Relaxed structures from a DFT study of the Σ83 (735)[11-2] symmetric tilt grain boundary in rock-salt TiN

They can include metastable forms and reference structures, such as a clean host or a free molecule. Learned potentials proposed many of the starting structures, and made any amorphous part.

One form of the boundary (52 N and 52 Ti atoms), relaxed in r2SCAN:
104
Lattice="5.1833 0 0 -0.8639 7.8704 0 0 0 25.1455" pbc="T T T"
N 0.944 1.822 0.125
Ti 4.407 5.066 0.332
N 3.538 0.404 0.581
Ti 1.805 3.617 0.802
N 0.086 6.848 1.061
Ti 4.414 2.206 1.289
N 2.659 5.439 1.505
Ti 1.833 0.769 1.751
N 0.083 4.011 1.975
Ti 3.517 7.242 2.231
N 2.67 2.574 2.443
Ti 0.913 5.796 2.737
N 0.093 1.159 2.889
Ti 3.524 4.412 3.1
N 1.846 7.575 3.428
Ti 0.91 2.955 3.635
N 4.4 6.17 3.896
Ti 3.6 1.506 4.127
N 1.77 4.78 4.334
Ti 0.972 0.165 4.426
N 4.379 3.364 4.542
Ti 2.786 6.566 4.99
N 1.892 1.827 5.4
N 4.469 0.456 5.675
Ti 2.683 3.619 5.717
Ti 0.075 4.903 5.735
N 4.26 3.29 6.912
Ti -0.084 7.815 7.037
Ti 3.488 1.35 7.205
N 1.648 4.621 7.157
N 4.329 6.108 7.547
Ti 0.701 2.94 7.93
N 1.641 7.586 8.059
Ti 3.397 4.439 8.279
N -0.08 1.092 8.496
Ti 0.866 5.75 8.692
N 2.508 2.511 8.986
Ti 3.337 7.189 9.156
N -0.07 3.962 9.458
Ti 1.618 0.737 9.697
N 2.521 5.384 9.934
Ti 4.214 2.122 10.125
N -0.072 6.803 10.369
Ti 1.66 3.583 10.637
N 3.369 0.349 10.834
Ti 4.263 5.007 11.056
N 0.777 1.78 11.303
Ti 1.672 6.425 11.536
N 3.386 3.196 11.765
Ti 4.24 7.847 12.018
N 0.782 4.63 12.24
Ti 2.49 1.414 12.459
N 3.376 6.049 12.698
Ti -0.088 2.804 12.905
N 0.782 7.467 13.154
Ti 2.514 4.253 13.375
N 4.234 1.023 13.634
Ti -0.095 5.664 13.862
N 1.661 2.432 14.078
Ti 2.486 7.101 14.324
N 4.237 3.86 14.547
Ti 0.803 0.628 14.803
N 1.649 5.296 15.016
Ti 3.406 2.075 15.31
N 4.227 6.712 15.462
Ti 0.795 3.459 15.673
N 2.473 0.295 16.001
Ti 3.409 4.916 16.208
N -0.081 1.7 16.468
Ti 0.719 6.364 16.7
N 2.549 3.091 16.907
Ti 3.347 7.705 16.999
N -0.059 4.506 17.115
Ti 1.533 1.304 17.563
N 2.427 6.043 17.973
N -0.15 7.415 18.248
Ti 4.245 2.968 18.308
Ti 1.637 4.252 18.29
N 0.06 4.58 19.485
Ti 4.404 0.056 19.61
N 2.672 3.25 19.73
Ti 0.831 6.52 19.778
N -0.009 1.763 20.12
Ti 3.618 4.93 20.503
N 2.678 0.284 20.631
Ti 0.923 3.432 20.851
N 4.399 6.779 21.069
Ti 3.454 2.121 21.265
N 1.811 5.359 21.559
Ti 0.982 0.681 21.729
N 4.39 3.908 22.031
Ti 2.701 7.133 22.27
N 1.799 2.487 22.507
Ti 0.106 5.748 22.698
N 4.391 1.067 22.942
Ti 2.659 4.288 23.21
N 0.951 7.521 23.407
Ti 0.057 2.863 23.629
N 3.543 6.09 23.876
Ti 2.648 1.445 24.109
N 0.934 4.674 24.337
Ti 0.08 0.024 24.591
N 3.538 3.24 24.813
Ti 1.83 6.456 25.031

One form of the boundary (52 N and 52 Ti atoms), relaxed in r2SCAN:
104
Lattice="5.1833 0 0 -0.8639 7.8704 0 0 0 25.1242" pbc="T T T"
N 2.553 1.399 0.135
Ti 0.834 4.643 0.368
N 4.287 7.845 0.598
Ti 3.428 3.18 0.821
N 1.688 6.425 1.08
Ti 0.834 1.769 1.302
N 4.268 5.009 1.526
Ti 3.423 0.338 1.747
N 1.696 3.581 1.985
Ti -0.049 6.802 2.275
N 4.283 2.149 2.438
Ti 2.555 5.383 2.738
N 1.708 0.71 2.93
Ti -0.052 4 3.117
N 3.43 7.163 3.43
Ti 2.534 2.51 3.598
N 0.844 5.758 3.913
Ti -0.029 1.089 4.076
N 3.404 4.386 4.308
Ti 1.647 7.619 4.526
N 0.846 2.877 4.719
Ti 4.457 6.08 5.156
N 3.43 1.405 5.324
Ti 1.653 4.51 5.483
N 0.854 0.096 5.625
Ti 4.268 3.228 5.654
N 0.052 4.897 6.818
Ti 4.48 0.394 6.932
Ti 1.893 1.627 6.893
N 2.652 3.557 6.895
N 2.711 6.518 7.542
Ti 4.359 3.295 8.101
N 0.904 0.164 8.151
Ti 1.829 4.798 8.256
N 3.493 1.487 8.479
Ti 4.391 6.175 8.672
N 0.903 2.952 9.041
Ti 1.748 7.601 9.097
N 3.484 4.407 9.488
Ti 0.046 1.139 9.727
N 0.908 5.802 9.89
Ti 2.565 2.552 10.146
N 3.5 7.215 10.343
Ti 0.035 4.025 10.651
N 1.772 0.768 10.84
Ti 2.643 5.44 11.046
N 4.35 2.209 11.321
Ti 0.059 6.854 11.508
N 1.762 3.628 11.78
Ti 3.485 0.401 12.006
N 4.345 5.066 12.248
Ti 0.889 1.831 12.489
N 1.766 6.472 12.697
Ti 3.486 3.227 12.93
N 0.033 0.026 13.16
Ti 0.892 4.691 13.383
N 2.632 1.445 13.643
Ti 3.485 6.101 13.864
N 0.051 2.862 14.088
Ti 0.897 7.532 14.309
N 2.624 4.29 14.547
Ti 4.368 1.068 14.837
N 0.036 5.721 15
Ti 1.764 2.488 15.3
N 2.612 7.16 15.492
Ti 4.372 3.87 15.679
N 0.89 0.707 15.992
Ti 1.786 5.361 16.16
N 3.475 2.113 16.475
Ti 4.349 6.781 16.638
N 0.915 3.485 16.87
Ti 2.672 0.251 17.089
N 3.474 4.993 17.281
Ti -0.137 1.791 17.718
N 0.89 6.466 17.886
Ti 2.667 3.361 18.045
Ti 0.052 4.643 18.216
N 3.465 7.774 18.187
N 4.268 2.973 19.38
N 1.667 4.313 19.457
Ti 2.427 6.244 19.455
Ti -0.161 7.476 19.495
N 1.608 1.353 20.104
Ti -0.039 4.576 20.663
N 3.416 7.706 20.713
Ti 2.49 3.072 20.818
N 0.826 6.383 21.041
Ti -0.072 1.696 21.234
N 3.417 4.918 21.603
Ti 2.572 0.269 21.659
N 0.836 3.464 22.05
Ti 4.274 6.732 22.289
N 3.412 2.068 22.452
Ti 1.754 5.318 22.708
N 0.82 0.656 22.905
Ti 4.285 3.846 23.213
N 2.547 7.103 23.402
Ti 1.677 2.43 23.608
N -0.03 5.662 23.883
Ti 4.26 1.016 24.07
N 2.557 4.242 24.342
Ti 0.834 7.469 24.568
N -0.026 2.804 24.81
Ti 3.431 6.04 25.051

One form of the boundary (52 N and 52 Ti atoms), relaxed in r2SCAN:
104
Lattice="5.1833 0 0 -0.8639 7.8704 0 0 0 25.532" pbc="T T T"
Ti 3.091 4.31 0.161
N 1.356 7.547 0.388
Ti 0.498 2.893 0.573
N 3.975 6.134 0.835
Ti 3.052 1.486 1.012
N 1.345 4.723 1.289
Ti 0.495 0.047 1.641
N 3.948 3.295 1.755
Ti 2.294 6.522 1.99
N 1.346 1.837 2.216
Ti -0.382 5.153 2.543
N 3.942 0.476 2.652
Ti 2.171 3.655 2.872
N 0.577 6.872 3.177
Ti 4.704 2.269 3.297
N 3.073 5.395 3.652
Ti 2.352 0.748 3.822
N 0.462 4.062 4.048
N 3.098 2.62 4.45
Ti 1.5 5.915 4.689
Ti 3.945 4.316 5.3
Ti 1.353 2.906 5.392
N 2.146 7.623 5.376
N 0.471 1.175 5.697
Ti 3.79 7.317 6.451
N 0.343 3.956 6.724
Ti 2.069 0.597 6.904
N 3.039 5.405 7.004
Ti 4.782 2.145 7.423
N 0.339 6.863 7.602
Ti 2.115 3.709 7.862
N 3.825 0.38 8.002
Ti -0.437 5.049 8.158
N 1.237 1.818 8.527
Ti 2.115 6.444 8.661
N 3.83 3.253 8.947
Ti 0.336 0.029 9.229
N 1.236 4.678 9.424
Ti 2.957 1.425 9.622
N 3.83 6.092 9.885
Ti 0.365 2.874 10.123
N 1.241 7.511 10.354
Ti 2.974 4.304 10.566
N 4.674 1.077 10.832
Ti 0.397 5.705 11.024
N 2.102 2.485 11.289
Ti 2.952 7.148 11.546
N 4.692 3.913 11.741
Ti 1.214 0.681 11.992
N 2.105 5.327 12.181
Ti 3.829 2.1 12.456
N -0.491 6.765 12.673
Ti 1.228 3.56 12.927
N 2.963 0.323 13.154
Ti 3.821 4.977 13.339
N 0.344 1.736 13.601
Ti 1.268 6.385 13.778
N 2.975 3.148 14.055
Ti 3.824 7.823 14.407
N 0.372 4.575 14.521
Ti 2.026 1.348 14.756
N 2.973 6.033 14.982
Ti 4.702 2.717 15.309
N 0.378 7.394 15.418
Ti 2.148 4.216 15.638
N 3.743 0.999 15.943
Ti -0.385 5.602 16.063
N 1.246 2.475 16.418
Ti 1.967 7.122 16.588
N 3.857 3.808 16.814
N 1.222 5.25 17.216
Ti 2.819 1.956 17.455
N 2.174 0.248 18.142
Ti 0.375 3.554 18.066
Ti 2.967 4.965 18.158
N 3.848 6.696 18.463
Ti 0.53 0.554 19.217
N 3.977 3.914 19.49
Ti 2.25 7.273 19.67
N 1.28 2.465 19.77
Ti -0.463 5.725 20.189
N 3.98 1.008 20.368
Ti 2.204 4.162 20.628
N 0.494 7.49 20.768
Ti 4.756 2.822 20.924
N 3.082 6.053 21.293
Ti 2.204 1.426 21.427
N 0.489 4.617 21.713
Ti 3.984 7.842 21.995
N 3.084 3.193 22.19
Ti 1.362 6.445 22.388
N 0.489 1.778 22.651
Ti 3.955 4.997 22.889
N 3.079 0.36 23.12
Ti 1.345 3.566 23.332
N -0.354 6.794 23.598
Ti 3.923 2.165 23.79
N 2.218 5.385 24.055
Ti 1.367 0.722 24.312
N -0.373 3.958 24.507
Ti 3.106 7.19 24.758
N 2.215 2.543 24.947
Ti 0.491 5.77 25.222
N 4.811 1.105 25.439

One form of the boundary (102 N and 102 Ti atoms), relaxed in r2SCAN:
204
Lattice="6.0472 -7.8704 0 4.3195 7.8704 0 0 0 24.7755" pbc="T T T"
Ti 4.311 -1.863 0.006
N 2.557 1.366 0.207
N 7.747 1.37 0.226
Ti 6.012 4.613 0.437
Ti 6.868 -3.274 0.457
N 5.148 -0.056 0.68
N 4.293 7.813 0.684
Ti 3.436 3.151 0.887
Ti 4.297 -4.727 0.953
N 2.548 -1.47 1.133
N 7.734 -1.478 1.155
Ti 6.88 -6.127 1.396
Ti 6.034 1.738 1.368
N 5.143 -2.914 1.625
N 4.277 4.983 1.592
Ti 3.39 0.326 1.81
Ti 8.64 0.282 1.888
N 7.737 -4.337 2.075
N 6.894 3.544 2.076
Ti 5.986 -1.117 2.334
Ti 5.149 6.784 2.367
N 4.299 2.124 2.489
N 5.149 -5.761 2.574
Ti 3.391 -2.485 2.743
Ti 8.61 -2.548 2.787
N 1.687 0.687 3.035
N 6.909 0.694 3.006
Ti 5.169 3.955 3.186
Ti 5.948 -3.933 3.303
N 9.475 -0.75 3.517
N 4.282 -0.725 3.471
Ti 2.579 2.453 3.669
Ti 7.76 2.498 3.793
N 6.877 -2.173 3.972
N 1.678 -2.119 3.961
Ti 5.157 1.067 4.097
Ti 5.999 -6.728 4.191
N 4.277 -3.503 4.342
N 3.393 4.342 4.34
Ti 2.685 -0.35 4.635
Ti 7.641 -0.329 4.575
N 6.075 2.866 4.818
N 6.911 -5.067 4.871
Ti 4.325 6.022 5.094
Ti 5.271 -1.884 5.322
N 8.592 1.318 5.361
N 3.424 1.42 5.354
Ti 7.645 -3.426 5.501
Ti 2.674 -3.107 5.518
N 6.018 0.042 5.619
Ti 4.328 3.226 5.666
N 3.514 -1.386 6.314
Ti 7.077 1.727 6.748
Ti 4.454 0.385 6.84
N 3.463 -4.296 6.857
N 6.178 -2.795 6.918
Ti 9.601 0.416 6.915
Ti 1.913 1.819 6.944
N 2.697 3.634 6.901
N 5.22 4.926 6.882
N 8.775 -1.308 7.432
Ti 5.184 -4.44 7.746
N 0.926 0.166 7.958
N 6.079 0.212 8.094
Ti 4.315 3.311 8.089
Ti 2.546 -3.252 8.243
Ti 7.89 -2.992 8.215
N 8.679 1.53 8.338
N 3.486 1.484 8.428
Ti 4.455 6.176 8.49
Ti 5.328 -1.683 8.616
N 6.941 -4.894 8.886
Ti 7.776 -0.225 9.021
N 6.073 2.967 9.002
Ti 2.531 -0.178 9.153
N 4.364 -3.458 9.298
N 3.485 4.461 9.443
Ti 6.071 -6.692 9.582
Ti 5.226 1.173 9.642
N 1.777 -2.036 9.795
N 6.94 -2.017 9.809
Ti 7.824 2.572 10.005
Ti 2.562 2.591 10.086
N 4.349 -0.633 10.261
N 9.547 -0.599 10.261
Ti 6.065 -3.826 10.486
Ti 5.218 4.089 10.605
N 1.755 0.797 10.738
N 6.956 0.803 10.756
Ti 3.516 -2.427 10.93
Ti 8.674 -2.372 10.963
N 5.221 -5.635 11.2
N 4.336 2.241 11.251
Ti 0.925 -1.005 11.428
Ti 6.074 -0.985 11.413
N 7.8 -4.203 11.685
N 6.952 3.66 11.695
Ti 3.487 0.417 11.908
Ti 8.656 0.448 11.931
N 5.207 -2.787 12.127
N 4.332 5.1 12.182
Ti 6.946 -6.021 12.351
Ti 6.056 1.863 12.394
N 2.619 -1.37 12.613
N 7.809 -1.366 12.595
Ti 4.355 -4.613 12.825
Ti 3.499 3.274 12.845
N 6.074 -7.813 13.072
N 5.219 0.056 13.068
Ti 6.931 -3.151 13.275
Ti 6.069 4.727 13.341
N 2.633 1.478 13.542
N 7.819 1.47 13.521
Ti 4.333 -1.738 13.755
Ti 3.487 6.127 13.783
N 6.089 -4.983 13.98
N 5.224 2.914 14.012
Ti 6.977 -0.326 14.198
Ti 1.726 -0.282 14.276
N 3.473 -3.544 14.464
N 2.629 4.337 14.463
Ti 4.381 1.117 14.722
Ti 5.217 -6.784 14.754
N 6.067 -2.124 14.877
N 5.218 5.761 14.962
Ti 6.976 2.485 15.131
Ti 1.756 2.548 15.175
N 3.458 -0.694 15.394
N 8.68 -0.687 15.423
Ti 5.197 -3.955 15.573
Ti 4.419 3.933 15.691
N 6.085 0.725 15.859
N 0.892 0.75 15.905
Ti 7.788 -2.453 16.057
Ti 2.607 -2.498 16.181
N 8.689 2.119 16.349
N 3.49 2.173 16.36
Ti 5.21 -1.067 16.485
Ti 4.367 6.728 16.578
N 6.974 -4.342 16.728
N 6.089 3.503 16.73
Ti 2.726 0.329 16.963
Ti 7.682 0.35 17.023
N 4.292 -2.866 17.206
N 3.455 5.067 17.258
Ti 6.041 -6.022 17.482
N 6.943 -1.42 17.742
N 1.775 -1.318 17.749
Ti 5.095 1.884 17.71
Ti 7.693 3.107 17.905
Ti 2.722 3.426 17.889
N 4.348 -0.042 18.006
Ti 6.038 -3.226 18.054
N 6.852 1.386 18.702
Ti 3.29 -1.727 19.136
Ti 5.912 -0.385 19.228
N 6.904 4.296 19.244
N 5.146 -4.926 19.27
N 7.67 -3.634 19.289
Ti 8.454 -1.819 19.332
Ti 0.765 -0.416 19.302
N 4.188 2.795 19.305
N 1.592 1.308 19.819
Ti 5.183 4.44 20.133
N 9.441 -0.166 20.346
Ti 6.052 -3.311 20.476
N 4.288 -0.212 20.481
Ti 2.477 2.992 20.602
Ti 7.821 3.252 20.631
N 1.688 -1.53 20.725
N 6.881 -1.484 20.816
Ti 5.911 -6.176 20.877
Ti 5.038 1.683 21.004
N 3.426 4.894 21.273
N 4.294 -2.967 21.39
Ti 2.59 0.225 21.409
Ti 7.836 0.178 21.541
N 6.003 3.458 21.686
N 6.881 -4.461 21.831
Ti 5.141 -1.173 22.03
Ti 4.296 6.692 21.97
N 3.427 2.017 22.196
N 8.589 2.036 22.183
Ti 2.543 -2.572 22.393
Ti 7.805 -2.591 22.474
N 0.82 0.599 22.648
N 6.017 0.633 22.649
Ti 4.302 3.826 22.873
Ti 5.149 -4.089 22.993
N 3.41 -0.803 23.144
N 8.612 -0.797 23.126
Ti 6.851 2.427 23.318
Ti 1.692 2.372 23.351
N 6.031 -2.241 23.638
N 5.145 5.635 23.588
Ti 4.293 0.985 23.8
Ti 9.442 1.005 23.815
N 3.415 -3.66 24.083
N 2.567 4.203 24.073
Ti 1.71 -0.448 24.319
Ti 6.88 -0.417 24.296
N 5.159 2.787 24.514
N 6.035 -5.1 24.57
Ti 3.421 6.021 24.739

The cleaved cell (52 N and 52 Ti atoms, net moment 1.3 μB), relaxed in r2SCAN:
104
Lattice="5.1833 0 0 -0.8639 7.8704 0 0 0 38.1455" pbc="T T F"
N 4.251 0.334 6.646
Ti -0.003 4.962 6.942
Ti 2.474 6.642 7.289
N 4.333 3.322 7.465
Ti 0.67 0.031 7.637
N 1.648 4.726 7.837
Ti 3.544 1.573 7.988
N 4.231 6.124 8.296
Ti 0.815 2.979 8.654
N 1.65 7.584 8.772
Ti 3.3 4.346 8.976
N -0.064 1.113 9.226
Ti 0.762 5.777 9.538
N 2.554 2.524 9.7
Ti 3.385 7.17 9.942
N -0.057 3.953 10.206
Ti 1.675 0.747 10.377
N 2.52 5.382 10.666
Ti 4.247 2.154 10.872
N -0.069 6.822 11.135
Ti 1.708 3.574 11.381
N 3.39 0.359 11.58
Ti 4.272 4.987 11.826
N 0.803 1.776 12.029
Ti 1.666 6.43 12.282
N 3.402 3.194 12.507
Ti 4.267 7.844 12.746
N 0.801 4.628 12.986
Ti 2.517 1.419 13.213
N 3.39 6.047 13.438
Ti -0.087 2.811 13.645
N 0.8 7.467 13.899
Ti 2.531 4.242 14.12
N 4.258 1.021 14.376
Ti -0.074 5.672 14.628
N 1.679 2.433 14.822
Ti 2.511 7.098 15.059
N 4.253 3.859 15.289
Ti 0.826 0.629 15.538
N 1.669 5.297 15.76
Ti 3.426 2.071 16.069
N 4.246 6.712 16.211
Ti 0.81 3.454 16.414
N 2.491 0.297 16.747
Ti 3.427 4.908 16.948
N -0.061 1.698 17.214
Ti 0.74 6.368 17.446
N 2.569 3.09 17.657
Ti 3.368 7.704 17.739
N -0.039 4.506 17.857
Ti 1.545 1.309 18.315
N 2.446 6.048 18.723
Ti 1.655 4.253 19.035
N -0.129 7.414 18.996
Ti 4.266 2.968 19.059
N 0.071 4.58 20.226
Ti 4.411 0.052 20.35
N 2.684 3.248 20.476
Ti 0.843 6.512 20.533
N 0.003 1.762 20.861
Ti 3.632 4.932 21.24
N 2.688 0.286 21.375
Ti 0.935 3.432 21.591
N 4.405 6.78 21.813
Ti 3.463 2.121 22.016
N 1.818 5.36 22.307
Ti 0.993 0.682 22.457
N 4.4 3.91 22.777
Ti 2.71 7.133 23.01
N 1.803 2.493 23.247
Ti 0.098 5.75 23.451
N 4.394 1.072 23.678
Ti 2.665 4.305 23.936
N 0.96 7.516 24.153
Ti 0.076 2.865 24.383
N 3.552 6.081 24.631
Ti 2.632 1.447 24.858
N 0.948 4.67 25.103
Ti 0.067 0.026 25.294
N 3.54 3.25 25.552
Ti 1.856 6.443 25.782
N 0.933 1.844 25.978
Ti 4.411 5.074 26.297
N 3.533 0.399 26.454
Ti 1.818 3.619 26.747
N 0.083 6.844 26.93
Ti 4.446 2.183 27.168
N 2.688 5.424 27.441
Ti 1.751 0.755 27.534
N 0.084 4.014 27.915
Ti 3.477 7.251 28.16
N 2.66 2.546 28.29
Ti 1.05 5.723 28.714
N 0.074 1.138 28.799
Ti 3.627 4.573 29.119
N 1.778 7.613 29.225
Ti 0.749 2.948 29.577
N 4.478 6.254 29.684
Ti 3.412 1.571 29.756
Ti 1.052 0.121 30.192
N 1.85 4.614 30.195
N 4.278 3.242 30.63
N 1.829 1.815 31.06
Ti 2.629 3.488 31.499
